Relaxed structures: R3m GeTe(11-20) on Fm-3m NdN(100)

3 cells of GeTe(11-20) on 6 of NdN(100), with [1-100] along [011]; the film is strained by +1.5% and +0.6% in the plane and −0.5% along its normal. The learned potential PET-MAD placed the film on the substrate, for up to three pairs of terminations. DFT then relaxed up to 6 Å on each side of the interface, with the rest of the substrate held and the rest of the film rigid, and the same atoms of each slab alone.

The interface (33 Ge, 54 N, 54 Nd and 33 Te atoms), relaxed in r2SCAN+rVV10:
174
Lattice="7.2753 0 0 0 10.913 0 0 0 60.48" pbc="T T F"
Nd 0.002 0.001 7.893
Nd 3.639 0.001 7.893
Nd 0.002 3.639 7.893
Nd 3.639 3.639 7.893
Nd 0.002 7.277 7.893
Nd 3.639 7.277 7.893
N 1.816 1.813 8.011
N 5.454 1.813 8.011
N 1.816 5.45 8.011
N 5.454 5.45 8.011
N 1.816 9.088 8.011
N 5.454 9.088 8.011
N 3.636 0.002 10.387
N 7.274 0.002 10.387
N 3.636 3.64 10.387
N 7.274 3.64 10.387
N 3.636 7.277 10.387
N 7.274 7.277 10.387
Nd 1.82 1.819 10.489
Nd 5.458 1.819 10.489
Nd 1.82 5.456 10.489
Nd 5.458 5.456 10.489
Nd 1.82 9.094 10.489
Nd 5.458 9.094 10.489
Nd 0 0 13.15
Nd 3.638 0 13.15
N 1.819 1.819 13.15
N 5.457 1.819 13.15
Nd 0 3.638 13.15
Nd 3.638 3.638 13.15
N 1.819 5.457 13.15
N 5.457 5.457 13.15
Nd 0 7.275 13.15
Nd 3.638 7.275 13.15
N 1.819 9.094 13.15
N 5.457 9.094 13.15
N 0 0 15.722
N 3.638 0 15.722
Nd 1.819 1.819 15.722
Nd 5.457 1.819 15.722
N 0 3.638 15.722
N 3.638 3.638 15.722
Nd 1.819 5.457 15.722
Nd 5.457 5.457 15.722
N 0 7.275 15.722
N 3.638 7.275 15.722
Nd 1.819 9.094 15.722
Nd 5.457 9.094 15.722
Nd 0 0 18.294
Nd 3.638 0 18.294
N 1.819 1.819 18.294
N 5.457 1.819 18.294
Nd 0 3.638 18.294
Nd 3.638 3.638 18.294
N 1.819 5.457 18.294
N 5.457 5.457 18.294
Nd 0 7.275 18.294
Nd 3.638 7.275 18.294
N 1.819 9.094 18.294
N 5.457 9.094 18.294
N 0 0 20.866
N 3.638 0 20.866
Nd 1.819 1.819 20.866
Nd 5.457 1.819 20.866
N 0 3.638 20.866
N 3.638 3.638 20.866
Nd 1.819 5.457 20.866
Nd 5.457 5.457 20.866
N 0 7.275 20.866
N 3.638 7.275 20.866
Nd 1.819 9.094 20.866
Nd 5.457 9.094 20.866
Nd 0 0 23.438
Nd 3.638 0 23.438
N 1.819 1.819 23.438
N 5.457 1.819 23.438
Nd 0 3.638 23.438
Nd 3.638 3.638 23.438
N 1.819 5.457 23.438
N 5.457 5.457 23.438
Nd 0 7.275 23.438
Nd 3.638 7.275 23.438
N 1.819 9.094 23.438
N 5.457 9.094 23.438
Nd 1.802 1.847 26.006
Nd 5.445 1.834 26.015
N 0.007 3.632 26.03
Nd 1.819 5.422 25.99
Nd 5.453 5.454 26.027
N 3.676 7.279 26.03
Nd 1.819 9.097 26.026
Nd 5.454 9.095 25.991
N 7.263 10.887 26.032
N 3.62 3.638 26.054
N 7.254 7.295 26.107
N 3.648 10.896 26.089
N 5.495 1.729 28.372
N 1.848 1.827 28.414
N 1.824 5.431 28.376
N 5.509 5.426 28.403
N 1.925 9.003 28.381
Nd 0.003 0.095 28.543
Nd 3.558 0.066 28.546
Nd 0.112 7.188 28.54
Nd 7.209 3.648 28.62
Nd 3.607 3.652 28.591
Nd 3.58 7.205 28.553
N 5.508 9.13 28.751
Ge 5.439 8.91 30.59
Te 5.162 3.092 31.614
Te 0.345 10.322 31.627
Ge 2.951 1.442 31.712
Ge 0.667 5.108 31.674
Te 2.816 6.653 31.707
Ge 6.421 1.419 33.468
Te 1.56 3.013 33.484
Ge 4.154 5.027 33.505
Te 6.506 6.552 33.464
Ge 1.629 8.77 33.548
Te 3.954 10.374 33.46
Ge 5.202 8.944 35.647
Ge 2.86 1.538 35.69
Te 5.163 3.029 35.668
Ge 0.418 5.253 35.688
Te 2.748 6.705 35.679
Te 0.278 10.355 35.657
Ge 6.394 1.601 37.699
Te 1.509 3.053 37.703
Ge 3.969 5.239 37.699
Te 6.359 6.691 37.703
Ge 1.544 8.877 37.699
Te 3.934 10.329 37.703
Ge 2.756 1.601 39.776
Te 5.147 3.053 39.781
Ge 0.331 5.239 39.776
Te 2.722 6.691 39.781
Ge 5.181 8.877 39.776
Te 0.297 10.329 39.781
Ge 6.394 1.601 41.854
Te 1.509 3.053 41.859
Ge 3.969 5.239 41.854
Te 6.359 6.691 41.859
Ge 1.544 8.877 41.854
Te 3.934 10.329 41.859
Ge 2.756 1.601 43.931
Te 5.147 3.053 43.936
Ge 0.331 5.239 43.931
Te 2.722 6.691 43.936
Ge 5.181 8.877 43.931
Te 0.297 10.329 43.936
Ge 6.394 1.601 46.009
Te 1.509 3.053 46.014
Ge 3.969 5.239 46.009
Te 6.359 6.691 46.014
Ge 1.544 8.877 46.009
Te 3.934 10.329 46.014
Ge 2.841 1.601 48.002
Ge 0.416 5.239 48.002
Ge 5.266 8.876 48.002
Te 5.165 3.025 48.079
Te 2.74 6.662 48.079
Te 0.315 10.3 48.079
Te 1.532 2.992 50.262
Te 6.383 6.63 50.262
Te 3.957 10.267 50.262
Ge 6.429 1.399 50.443
Ge 4.004 5.037 50.443
Ge 1.579 8.675 50.443
Ge 2.96 1.397 52.054
Ge 0.535 5.035 52.054
Ge 5.385 8.673 52.054
Te 5.144 2.974 52.32
Te 2.719 6.612 52.32
Te 0.294 10.249 52.32

The strained slab of R3m GeTe(11-20) alone (33 Ge and 33 Te atoms), relaxed in r2SCAN+rVV10:
66
Lattice="7.2753 0 0 0 10.913 0 0 0 34.56" pbc="T T F"
Te 5.101 2.786 6.9
Te 2.676 6.424 6.9
Te 0.251 10.061 6.9
Ge 2.954 1.23 7.111
Ge 0.529 4.867 7.111
Ge 5.379 8.505 7.111
Ge 6.392 1.218 8.758
Ge 3.966 4.856 8.758
Ge 1.541 8.493 8.758
Te 1.502 2.803 8.906
Te 6.353 6.441 8.906
Te 3.927 10.079 8.906
Te 5.121 2.834 11.058
Te 2.696 6.471 11.058
Te 0.271 10.109 11.058
Ge 2.809 1.419 11.158
Ge 0.384 5.056 11.158
Ge 5.234 8.694 11.158
Ge 6.351 1.419 13.123
Te 1.466 2.872 13.128
Ge 3.926 5.057 13.123
Te 6.317 6.509 13.128
Ge 1.501 8.695 13.123
Te 3.892 10.147 13.128
Ge 2.713 1.419 15.201
Te 5.104 2.872 15.206
Ge 0.288 5.057 15.201
Te 2.679 6.509 15.206
Ge 5.139 8.695 15.201
Te 0.254 10.147 15.206
Ge 6.351 1.419 17.279
Te 1.466 2.872 17.283
Ge 3.926 5.057 17.279
Te 6.317 6.509 17.283
Ge 1.501 8.695 17.279
Te 3.892 10.147 17.283
Ge 2.713 1.419 19.356
Te 5.104 2.872 19.361
Ge 0.288 5.057 19.356
Te 2.679 6.509 19.361
Ge 5.139 8.695 19.356
Te 0.254 10.147 19.361
Ge 6.351 1.419 21.434
Te 1.466 2.872 21.439
Ge 3.926 5.057 21.434
Te 6.317 6.509 21.439
Ge 1.501 8.695 21.434
Te 3.892 10.147 21.439
Ge 2.798 1.419 23.427
Ge 0.373 5.057 23.427
Ge 5.223 8.694 23.427
Te 5.123 2.843 23.503
Te 2.697 6.48 23.503
Te 0.272 10.118 23.503
Te 1.49 2.81 25.687
Te 6.34 6.448 25.687
Te 3.915 10.086 25.687
Ge 6.386 1.218 25.868
Ge 3.961 4.855 25.868
Ge 1.536 8.493 25.868
Ge 2.917 1.216 27.479
Ge 0.492 4.853 27.479
Ge 5.342 8.491 27.479
Te 5.102 2.792 27.745
Te 2.676 6.43 27.745
Te 0.251 10.068 27.745
